Relaxed structures: bilayer YI3

The layers stand free in vacuum.

One layer alone (6 I and 2 Y atoms), relaxed in r2SCAN+rVV10:
8
Lattice="7.5076 0 0 -3.7538 6.5018 0 0 0 25.92" pbc="T T F"
I 2.584 0 14.68
I -1.292 2.238 14.68
I 2.462 4.264 14.68
Y 3.754 2.167 16.437
Y 0 4.335 16.438
I 4.924 0 18.195
I 1.292 2.237 18.195
I -2.462 4.265 18.195
